Relaxed structures from a DFT study of EtOH adsorbed on bare cubic TaN(100), distorted

They can include metastable forms and reference structures, such as a clean host or a free molecule. Learned potentials proposed many of the starting structures, and made any amorphous part.

A slab (C2H6N48OTa48), relaxed in r2SCAN+rVV10 with the first 32 atoms held:
105
Lattice="12.4087 0 0 0 12.4087 0 0 0 26" pbc="T T F"
N 0 0 5
N 3.102 0 5
N 6.204 0 5
N 9.306 0 5
Ta 1.551 1.551 5
Ta 4.653 1.551 5
Ta 7.755 1.551 5
Ta 10.858 1.551 5
N 0 3.102 5
N 3.102 3.102 5
N 6.204 3.102 5
N 9.306 3.102 5
Ta 1.551 4.653 5
Ta 4.653 4.653 5
Ta 7.755 4.653 5
Ta 10.858 4.653 5
N 0 6.204 5
N 3.102 6.204 5
N 6.204 6.204 5
N 9.306 6.204 5
Ta 1.551 7.755 5
Ta 4.653 7.755 5
Ta 7.755 7.755 5
Ta 10.858 7.755 5
N 0 9.306 5
N 3.102 9.306 5
N 6.204 9.306 5
N 9.306 9.306 5
Ta 1.551 10.858 5
Ta 4.653 10.858 5
Ta 7.755 10.858 5
Ta 10.858 10.858 5
N 4.603 1.368 7.102
N 10.844 1.381 7.146
N 1.603 1.742 7.1
N 7.769 1.714 7.146
Ta 9.445 3.106 7.113
N 1.594 4.464 7.095
N 7.755 4.481 7.147
N 4.621 4.847 7.074
N 10.849 4.825 7.145
Ta 9.159 6.194 7.114
N 4.598 7.571 7.106
N 10.839 7.586 7.143
N 1.602 7.942 7.107
N 7.777 7.929 7.135
Ta 9.451 9.32 7.113
N 1.594 10.67 7.1
N 7.758 10.683 7.145
N 4.609 11.046 7.101
N 10.863 11.032 7.147
Ta 9.169 12.396 7.115
Ta 0.152 0.003 7.193
Ta 2.886 0 7.16
Ta 3.325 3.113 7.176
Ta 6.052 3.107 7.205
Ta 12.32 3.103 7.229
Ta 0.146 6.206 7.194
Ta 2.889 6.2 7.162
Ta 6.281 6.197 7.238
Ta 3.32 9.313 7.161
Ta 6.055 9.302 7.191
Ta 12.323 9.305 7.232
Ta 6.292 12.404 7.231
Ta 4.777 1.446 9.22
Ta 7.631 1.423 9.243
Ta 1.427 1.628 9.22
Ta 10.986 1.668 9.242
Ta 10.979 4.536 9.243
Ta 1.42 4.584 9.216
Ta 7.63 7.638 9.237
Ta 4.787 7.652 9.232
Ta 1.429 7.836 9.223
Ta 10.983 7.876 9.241
Ta 10.985 10.746 9.244
Ta 1.435 10.784 9.22
Ta 4.774 10.928 9.222
Ta 7.631 10.965 9.242
N 9.319 3.099 9.343
Ta 4.739 4.708 9.281
Ta 7.618 4.779 9.256
N 9.294 6.201 9.347
N 9.317 9.311 9.348
N 3.124 3.09 9.356
N 3.057 6.217 9.35
N 3.137 9.302 9.354
N 3.067 12.407 9.369
N 9.302 12.404 9.35
N 12.377 0.002 9.549
N 6.254 3.084 9.53
N 12.37 6.209 9.544
N 6.235 9.302 9.541
N 0.026 3.105 9.92
N 0.025 9.312 9.916
N 6.185 12.399 9.932
N 6.226 6.229 9.993
O 4.646 4.73 11.514
H 5.414 5.319 11.662
H 5.099 2.749 11.93
H 2.608 3.08 12.007
C 4.644 3.607 12.437
C 3.23 3.323 12.871
H 5.279 3.877 13.283
H 2.798 4.184 13.382
H 3.218 2.47 13.551

A slab (C2H6N48OTa48), relaxed in r2SCAN+rVV10 with the first 32 atoms held:
105
Lattice="12.4087 0 0 0 12.4087 0 0 0 26" pbc="T T F"
N 0 0 5
N 3.102 0 5
N 6.204 0 5
N 9.306 0 5
Ta 1.551 1.551 5
Ta 4.653 1.551 5
Ta 7.755 1.551 5
Ta 10.858 1.551 5
N 0 3.102 5
N 3.102 3.102 5
N 6.204 3.102 5
N 9.306 3.102 5
Ta 1.551 4.653 5
Ta 4.653 4.653 5
Ta 7.755 4.653 5
Ta 10.858 4.653 5
N 0 6.204 5
N 3.102 6.204 5
N 6.204 6.204 5
N 9.306 6.204 5
Ta 1.551 7.755 5
Ta 4.653 7.755 5
Ta 7.755 7.755 5
Ta 10.858 7.755 5
N 0 9.306 5
N 3.102 9.306 5
N 6.204 9.306 5
N 9.306 9.306 5
Ta 1.551 10.858 5
Ta 4.653 10.858 5
Ta 7.755 10.858 5
Ta 10.858 10.858 5
N 4.602 1.368 7.101
N 10.844 1.382 7.145
N 1.602 1.742 7.102
N 7.77 1.713 7.143
Ta 9.445 3.107 7.113
N 1.593 4.465 7.097
N 7.753 4.481 7.147
N 4.62 4.847 7.078
N 10.85 4.826 7.145
Ta 9.159 6.194 7.114
N 4.597 7.57 7.104
N 10.837 7.588 7.143
N 1.602 7.942 7.106
N 7.778 7.928 7.136
Ta 9.45 9.321 7.113
N 1.595 10.671 7.1
N 7.756 10.682 7.146
N 4.609 11.046 7.101
N 10.865 11.031 7.147
Ta 9.171 12.393 7.114
Ta 0.152 0.004 7.194
Ta 2.886 0.001 7.161
Ta 3.323 3.113 7.175
Ta 6.05 3.106 7.204
Ta 12.32 3.103 7.231
Ta 0.146 6.208 7.192
Ta 2.888 6.201 7.16
Ta 6.28 6.198 7.238
Ta 3.32 9.312 7.161
Ta 6.055 9.3 7.191
Ta 12.323 9.306 7.232
Ta 6.292 12.403 7.231
Ta 4.779 1.442 9.219
Ta 7.633 1.42 9.24
Ta 1.428 1.63 9.222
Ta 10.985 1.668 9.242
Ta 10.977 4.537 9.242
Ta 1.42 4.582 9.218
Ta 7.63 7.637 9.239
Ta 4.786 7.654 9.231
Ta 1.427 7.839 9.223
Ta 10.983 7.877 9.241
Ta 10.984 10.747 9.244
Ta 1.434 10.784 9.221
Ta 4.774 10.928 9.222
Ta 7.631 10.964 9.243
N 9.318 3.099 9.344
Ta 4.744 4.71 9.283
Ta 7.617 4.78 9.255
N 3.057 6.218 9.344
N 9.293 6.201 9.347
N 9.317 9.311 9.349
N 3.124 3.093 9.359
N 3.137 9.303 9.354
N 3.067 12.407 9.369
N 9.303 12.404 9.351
N 12.378 0.003 9.549
N 6.254 3.08 9.524
N 12.371 6.21 9.543
N 6.235 9.301 9.542
N 0.024 3.105 9.917
N 0.024 9.313 9.92
N 6.187 12.399 9.934
N 6.221 6.232 9.989
O 4.593 4.723 11.499
H 5.308 5.328 11.77
H 3.848 2.885 11.906
H 6.337 2.756 12.195
C 4.398 3.652 12.455
C 5.707 3.139 13
H 3.75 4.036 13.248
H 6.25 3.928 13.527
H 5.519 2.331 13.71

A slab (C2H6N48OTa48), relaxed in r2SCAN+rVV10 with the first 32 atoms held:
105
Lattice="12.4087 0 0 0 12.4087 0 0 0 26" pbc="T T F"
N 0 0 5
N 3.102 0 5
N 6.204 0 5
N 9.306 0 5
Ta 1.551 1.551 5
Ta 4.653 1.551 5
Ta 7.755 1.551 5
Ta 10.858 1.551 5
N 0 3.102 5
N 3.102 3.102 5
N 6.204 3.102 5
N 9.306 3.102 5
Ta 1.551 4.653 5
Ta 4.653 4.653 5
Ta 7.755 4.653 5
Ta 10.858 4.653 5
N 0 6.204 5
N 3.102 6.204 5
N 6.204 6.204 5
N 9.306 6.204 5
Ta 1.551 7.755 5
Ta 4.653 7.755 5
Ta 7.755 7.755 5
Ta 10.858 7.755 5
N 0 9.306 5
N 3.102 9.306 5
N 6.204 9.306 5
N 9.306 9.306 5
Ta 1.551 10.858 5
Ta 4.653 10.858 5
Ta 7.755 10.858 5
Ta 10.858 10.858 5
N 4.602 1.366 7.102
N 10.844 1.381 7.146
N 1.604 1.742 7.101
N 7.772 1.712 7.145
Ta 9.445 3.107 7.113
N 1.595 4.465 7.093
N 7.753 4.481 7.146
N 4.625 4.846 7.078
N 10.85 4.827 7.145
Ta 9.16 6.195 7.114
N 4.598 7.57 7.103
N 10.838 7.588 7.144
N 1.605 7.94 7.105
N 7.778 7.93 7.135
Ta 9.45 9.322 7.113
N 1.595 10.671 7.1
N 7.755 10.682 7.144
N 4.61 11.047 7.101
N 10.866 11.031 7.147
Ta 9.171 12.392 7.115
Ta 0.153 0.004 7.193
Ta 2.886 0 7.161
Ta 3.325 3.112 7.176
Ta 6.05 3.103 7.197
Ta 12.32 3.102 7.227
Ta 0.149 6.208 7.19
Ta 2.892 6.199 7.166
Ta 6.283 6.2 7.238
Ta 3.32 9.312 7.161
Ta 6.056 9.301 7.192
Ta 12.324 9.306 7.231
Ta 6.293 12.404 7.233
Ta 7.633 1.422 9.242
Ta 4.781 1.452 9.222
Ta 1.429 1.631 9.221
Ta 10.986 1.668 9.242
Ta 10.977 4.537 9.241
Ta 1.414 4.576 9.213
Ta 7.633 7.638 9.238
Ta 4.789 7.659 9.231
Ta 1.426 7.847 9.223
Ta 10.984 7.877 9.241
Ta 10.986 10.746 9.245
Ta 1.435 10.784 9.221
Ta 4.773 10.927 9.221
Ta 7.633 10.964 9.242
N 9.319 3.099 9.343
Ta 4.742 4.711 9.282
Ta 7.616 4.777 9.254
N 9.295 6.2 9.348
N 9.318 9.311 9.349
N 3.068 -0.001 9.367
N 3.125 3.093 9.363
N 3.059 6.216 9.351
N 3.137 9.304 9.358
N 9.304 12.404 9.351
N 12.378 0.003 9.548
N 6.259 3.082 9.512
N 12.374 6.21 9.541
N 6.236 9.302 9.543
N 0.024 3.105 9.925
N 0.024 9.313 9.925
N 6.185 12.398 9.923
N 6.219 6.234 9.982
O 4.676 4.645 11.502
H 5.262 5.371 11.784
H 2.955 3.685 11.946
H 2.458 6.142 11.978
C 3.616 4.39 12.453
C 2.897 5.656 12.852
H 4.061 3.887 13.315
H 3.578 6.362 13.335
H 2.099 5.421 13.558

A slab (C2H6N48OTa48), relaxed in r2SCAN+rVV10 with the first 32 atoms held:
105
Lattice="12.4087 0 0 0 12.4087 0 0 0 26" pbc="T T F"
N 0 0 5
N 3.102 0 5
N 6.204 0 5
N 9.306 0 5
Ta 1.551 1.551 5
Ta 4.653 1.551 5
Ta 7.755 1.551 5
Ta 10.858 1.551 5
N 0 3.102 5
N 3.102 3.102 5
N 6.204 3.102 5
N 9.306 3.102 5
Ta 1.551 4.653 5
Ta 4.653 4.653 5
Ta 7.755 4.653 5
Ta 10.858 4.653 5
N 0 6.204 5
N 3.102 6.204 5
N 6.204 6.204 5
N 9.306 6.204 5
Ta 1.551 7.755 5
Ta 4.653 7.755 5
Ta 7.755 7.755 5
Ta 10.858 7.755 5
N 0 9.306 5
N 3.102 9.306 5
N 6.204 9.306 5
N 9.306 9.306 5
Ta 1.551 10.858 5
Ta 4.653 10.858 5
Ta 7.755 10.858 5
Ta 10.858 10.858 5
N 4.601 1.367 7.101
N 10.843 1.382 7.145
N 1.603 1.742 7.099
N 7.773 1.712 7.146
Ta 9.445 3.108 7.113
N 1.594 4.466 7.094
N 7.753 4.482 7.148
N 4.624 4.847 7.076
N 10.851 4.827 7.145
Ta 9.16 6.195 7.114
N 4.597 7.569 7.103
N 10.838 7.588 7.144
N 1.604 7.941 7.106
N 7.779 7.93 7.135
Ta 9.451 9.322 7.113
N 1.595 10.67 7.101
N 7.755 10.682 7.144
N 4.61 11.046 7.101
N 10.866 11.032 7.147
Ta 9.171 12.392 7.115
Ta 0.153 0.003 7.193
Ta 2.886 0 7.162
Ta 3.324 3.113 7.175
Ta 6.051 3.103 7.199
Ta 12.32 3.103 7.228
Ta 0.149 6.208 7.192
Ta 2.891 6.2 7.167
Ta 6.282 6.201 7.238
Ta 3.319 9.312 7.161
Ta 6.056 9.3 7.191
Ta 12.324 9.306 7.232
Ta 6.292 12.404 7.232
Ta 4.783 1.449 9.221
Ta 7.632 1.422 9.243
Ta 1.426 1.629 9.22
Ta 10.984 1.667 9.241
Ta 10.977 4.537 9.241
Ta 1.415 4.576 9.216
Ta 7.632 7.638 9.237
Ta 4.787 7.659 9.232
Ta 1.428 7.84 9.224
Ta 10.984 7.876 9.241
Ta 10.985 10.746 9.245
Ta 1.434 10.783 9.222
Ta 4.773 10.928 9.222
Ta 7.632 10.965 9.242
N 9.318 3.099 9.343
Ta 4.743 4.705 9.276
Ta 7.615 4.777 9.254
N 9.294 6.2 9.347
N 9.318 9.31 9.349
N 3.068 0 9.368
N 3.122 3.093 9.355
N 3.06 6.214 9.36
N 3.137 9.305 9.356
N 9.303 12.404 9.351
N 12.377 0.002 9.549
N 6.258 3.081 9.515
N 12.372 6.209 9.543
N 6.236 9.302 9.543
N 0.022 3.104 9.922
N 0.024 9.312 9.921
N 6.185 12.398 9.929
N 6.216 6.236 9.985
O 4.678 4.671 11.509
H 5.231 5.454 11.693
H 2.653 4.955 11.838
H 3.195 2.511 11.969
C 3.528 4.585 12.387
C 3.346 3.159 12.835
H 3.703 5.256 13.23
H 4.22 2.81 13.387
H 2.467 3.081 13.476

A slab (C2H6N48OTa48), relaxed in rev-vdW-DF2 with the first 32 atoms held:
105
Lattice="12.4534 0 0 0 12.4534 0 0 0 26.0936" pbc="T T F"
N 0 0 5.018
N 3.113 0 5.018
N 6.226 0 5.018
N 9.339 0 5.018
Ta 1.557 1.557 5.018
Ta 4.67 1.557 5.018
Ta 7.783 1.557 5.018
Ta 10.897 1.557 5.018
N 0 3.113 5.018
N 3.113 3.113 5.018
N 6.226 3.113 5.018
N 9.339 3.113 5.018
Ta 1.557 4.67 5.018
Ta 4.67 4.67 5.018
Ta 7.783 4.67 5.018
Ta 10.897 4.67 5.018
N 0 6.226 5.018
N 3.113 6.226 5.018
N 6.226 6.226 5.018
N 9.339 6.226 5.018
Ta 1.557 7.783 5.018
Ta 4.67 7.783 5.018
Ta 7.783 7.783 5.018
Ta 10.897 7.783 5.018
N 0 9.339 5.018
N 3.113 9.339 5.018
N 6.226 9.339 5.018
N 9.339 9.339 5.018
Ta 1.557 10.897 5.018
Ta 4.67 10.897 5.018
Ta 7.783 10.897 5.018
Ta 10.897 10.897 5.018
N 4.636 1.383 7.144
N 1.587 1.74 7.15
N 1.578 4.485 7.143
N 4.657 4.854 7.112
N 4.635 7.604 7.145
N 1.582 10.713 7.146
N 4.641 11.076 7.145
Ta 0.132 0.001 7.235
Ta 2.926 0 7.181
N 10.883 1.39 7.166
N 7.792 1.72 7.167
Ta 3.305 3.126 7.198
Ta 6.084 3.12 7.241
Ta 9.473 3.116 7.16
N 7.782 4.505 7.165
N 10.887 4.836 7.166
Ta 0.13 6.227 7.234
Ta 2.93 6.218 7.179
Ta 9.196 6.223 7.161
N 10.883 7.615 7.164
N 1.59 7.96 7.152
N 7.797 7.952 7.158
Ta 3.305 9.342 7.179
Ta 6.094 9.335 7.233
Ta 9.478 9.342 7.163
N 7.787 10.727 7.167
N 10.895 11.06 7.166
Ta 9.202 12.446 7.157
Ta 12.352 3.112 7.26
Ta 6.316 6.225 7.266
Ta 12.356 9.335 7.26
Ta 6.321 12.451 7.255
Ta 7.683 1.45 9.276
Ta 4.767 1.477 9.261
Ta 1.464 1.577 9.268
Ta 10.993 1.64 9.274
Ta 10.986 4.589 9.274
Ta 1.452 4.659 9.261
Ta 4.732 4.693 9.312
Ta 7.681 4.77 9.285
Ta 4.771 7.737 9.271
Ta 7.687 7.694 9.277
Ta 1.461 7.807 9.267
Ta 10.99 7.869 9.273
Ta 10.992 10.819 9.277
Ta 1.47 10.882 9.263
Ta 4.762 10.932 9.266
Ta 7.684 10.978 9.279
N 3.134 3.099 9.416
N 9.337 3.11 9.402
N 3.068 6.241 9.41
N 9.342 6.225 9.416
N 3.145 9.338 9.408
N 9.338 9.345 9.412
N 9.344 12.449 9.413
N 3.077 12.45 9.442
N 12.422 0.001 9.621
N 6.266 3.093 9.564
N 12.417 6.231 9.619
N 6.252 9.337 9.601
N 0.036 3.116 9.784
N 0.036 9.346 9.784
N 6.203 12.441 9.847
N 6.22 6.244 9.858
O 4.63 4.766 11.541
H 5.345 5.375 11.833
H 3.706 3.02 12.018
H 6.182 2.643 12.312
C 4.336 3.751 12.544
C 5.593 3.124 13.106
H 3.73 4.231 13.329
H 6.225 3.876 13.605
H 5.323 2.363 13.853

A slab (C2H6N48OTa48), relaxed in vdW-DF2 with the first 32 atoms held:
105
Lattice="12.7711 0 0 0 12.7711 0 0 0 26.7592" pbc="T T F"
N 0 0 5.146
N 3.193 0 5.146
N 6.385 0 5.146
N 9.578 0 5.146
Ta 1.596 1.596 5.146
Ta 4.789 1.596 5.146
Ta 7.981 1.596 5.146
Ta 11.175 1.596 5.146
N 0 3.193 5.146
N 3.193 3.193 5.146
N 6.385 3.193 5.146
N 9.578 3.193 5.146
Ta 1.596 4.789 5.146
Ta 4.789 4.789 5.146
Ta 7.981 4.789 5.146
Ta 11.175 4.789 5.146
N 0 6.385 5.146
N 3.193 6.385 5.146
N 6.385 6.385 5.146
N 9.578 6.385 5.146
Ta 1.596 7.981 5.146
Ta 4.789 7.981 5.146
Ta 7.981 7.981 5.146
Ta 11.175 7.981 5.146
N 0 9.578 5.146
N 3.193 9.578 5.146
N 6.385 9.578 5.146
N 9.578 9.578 5.146
Ta 1.596 11.175 5.146
Ta 4.789 11.175 5.146
Ta 7.981 11.175 5.146
Ta 11.175 11.175 5.146
N 4.729 1.401 7.323
N 1.663 1.808 7.325
Ta 9.651 3.315 7.33
N 1.646 4.625 7.324
N 4.751 4.975 7.297
Ta 9.497 6.259 7.33
N 4.723 7.779 7.327
N 8.045 8.093 7.344
N 1.659 8.188 7.328
Ta 9.656 9.715 7.331
N 1.648 11.009 7.328
N 4.739 11.345 7.327
Ta 9.512 12.635 7.334
Ta 0.188 0.034 7.405
Ta 2.953 0.018 7.377
N 11.125 1.494 7.354
N 8.033 1.687 7.356
Ta 3.437 3.194 7.394
Ta 6.2 3.172 7.424
N 7.894 4.626 7.392
N 11.257 4.952 7.381
Ta 0.179 6.419 7.405
Ta 2.952 6.401 7.377
N 11.117 7.886 7.353
Ta 6.202 9.545 7.404
Ta 3.434 9.57 7.377
N 7.89 11.012 7.379
N 11.279 11.337 7.383
Ta 12.721 3.21 7.508
Ta 6.428 6.362 7.511
Ta 12.725 9.594 7.511
Ta 6.437 12.748 7.51
Ta 4.949 1.429 9.54
Ta 7.849 1.426 9.541
Ta 1.444 1.733 9.549
Ta 11.318 1.753 9.541
Ta 1.426 4.701 9.547
Ta 7.843 7.823 9.53
Ta 1.447 8.115 9.548
Ta 11.32 8.15 9.543
Ta 1.455 11.079 9.55
Ta 4.937 11.254 9.549
N 3.19 3.201 9.6
N 9.609 3.184 9.596
Ta 11.302 4.652 9.569
Ta 4.885 4.842 9.592
Ta 7.813 4.928 9.585
N 3.171 6.397 9.575
N 9.534 6.37 9.6
Ta 4.951 7.828 9.553
N 3.201 9.586 9.586
N 9.612 9.586 9.602
Ta 11.319 11.05 9.572
Ta 7.846 11.298 9.57
N 3.185 12.766 9.592
N 9.562 12.761 9.604
N 12.742 0.024 9.794
N 6.443 3.145 9.79
N 12.725 6.411 9.788
N 6.422 9.553 9.789
N 0.011 3.208 10.296
N 6.405 6.409 10.343
N 0.018 9.596 10.296
N 6.376 12.746 10.3
O 4.703 4.858 11.87
H 5.386 5.479 12.199
H 3.749 3.111 12.343
H 6.216 2.689 12.67
C 4.376 3.82 12.881
C 5.629 3.169 13.455
H 3.777 4.308 13.653
H 6.258 3.905 13.963
H 5.339 2.41 14.186
